Relaxed crystal structures

Tb2S3 (Pnma), relaxed in r2SCAN:
{"group": "Pnma", "cell": {"a": 10.674, "b": 3.885, "c": 10.504}, "sites": [["Tb", "4c", 0.0101, 0.25, 0.1866], ["Tb", "4c", 0.1919, 0.25, 0.504], ["S", "4c", 0.1193, 0.25, 0.9444], ["S", "4c", 0.2725, 0.25, 0.1961], ["S", "4c", 0.4539, 0.25, 0.8731]]}

Sc2Te3 (C2/m), relaxed in r2SCAN:
{"group": "C2/m", "cell": {"a": 7.173, "b": 12.418, "c": 7.213, "beta": 109.5}, "sites": [["Sc", "2b", 0, 0.5, 0], ["Sc", "2c", 0, 0, 0.5], ["Sc", "4h", 0, 0.3352, 0.5], ["Te", "4i", 0.2513, 0, 0.2479], ["Te", "8j", 0.2489, 0.3346, 0.252]]}

Sc2Te3 (C2/c), relaxed in r2SCAN:
{"group": "C2/c", "cell": {"a": 7.171, "b": 12.424, "c": 13.81, "beta": 100.05}, "sites": [["Sc", "8f", 0.2471, 0.0824, 0], ["Sc", "4d", 0.25, 0.25, 0.5], ["Sc", "4e", 0, 0.0836, 0.25], ["Te", "8f", 0.1236, 0.2487, 0.1241], ["Te", "8f", 0.1274, 0.5835, 0.124], ["Te", "8f", 0.1246, 0.918, 0.1261]]}

Sc2Te3 (R-3), relaxed in r2SCAN:
{"group": "R-3", "cell": {"a": 7.187, "c": 20.517}, "sites": [["Sc", "3a", 0, 0, 0], ["Sc", "3b", 0, 0, 0.5], ["Sc", "6c", 0, 0, 0.3275], ["Te", "18f", 0.3389, -0.0032, 0.2509]]}

Nd2Te3 (Pnma), relaxed in r2SCAN:
{"group": "Pnma", "cell": {"a": 12.346, "b": 4.436, "c": 12.08}, "sites": [["Nd", "4c", 0.0159, 0.25, 0.1875], ["Nd", "4c", 0.1956, 0.25, 0.4989], ["Te", "4c", 0.119, 0.25, 0.9436], ["Te", "4c", 0.2748, 0.25, 0.197], ["Te", "4c", 0.4569, 0.25, 0.876]]}

Sc2Te3 (P-31c), relaxed in r2SCAN:
{"group": "P-31c", "cell": {"a": 7.188, "c": 13.663}, "sites": [["Sc", "2b", 0, 0, 0], ["Sc", "2c", "1/3", "2/3", 0.25], ["Sc", "4f", "1/3", "2/3", -0.0086], ["Te", "12i", 0.3281, -0.0084, 0.3762]]}

Sc2Te3 (C2/c), relaxed in r2SCAN:
{"group": "C2/c", "cell": {"a": 7.255, "b": 12.428, "c": 7.137, "beta": 109.57}, "sites": [["Sc", "4e", 0, 0.4132, 0.25], ["Sc", "4e", 0, 0.751, 0.25], ["Te", "4d", 0.25, 0.25, 0.5], ["Te", "8f", 0.243, 0.5848, 0.5003]]}
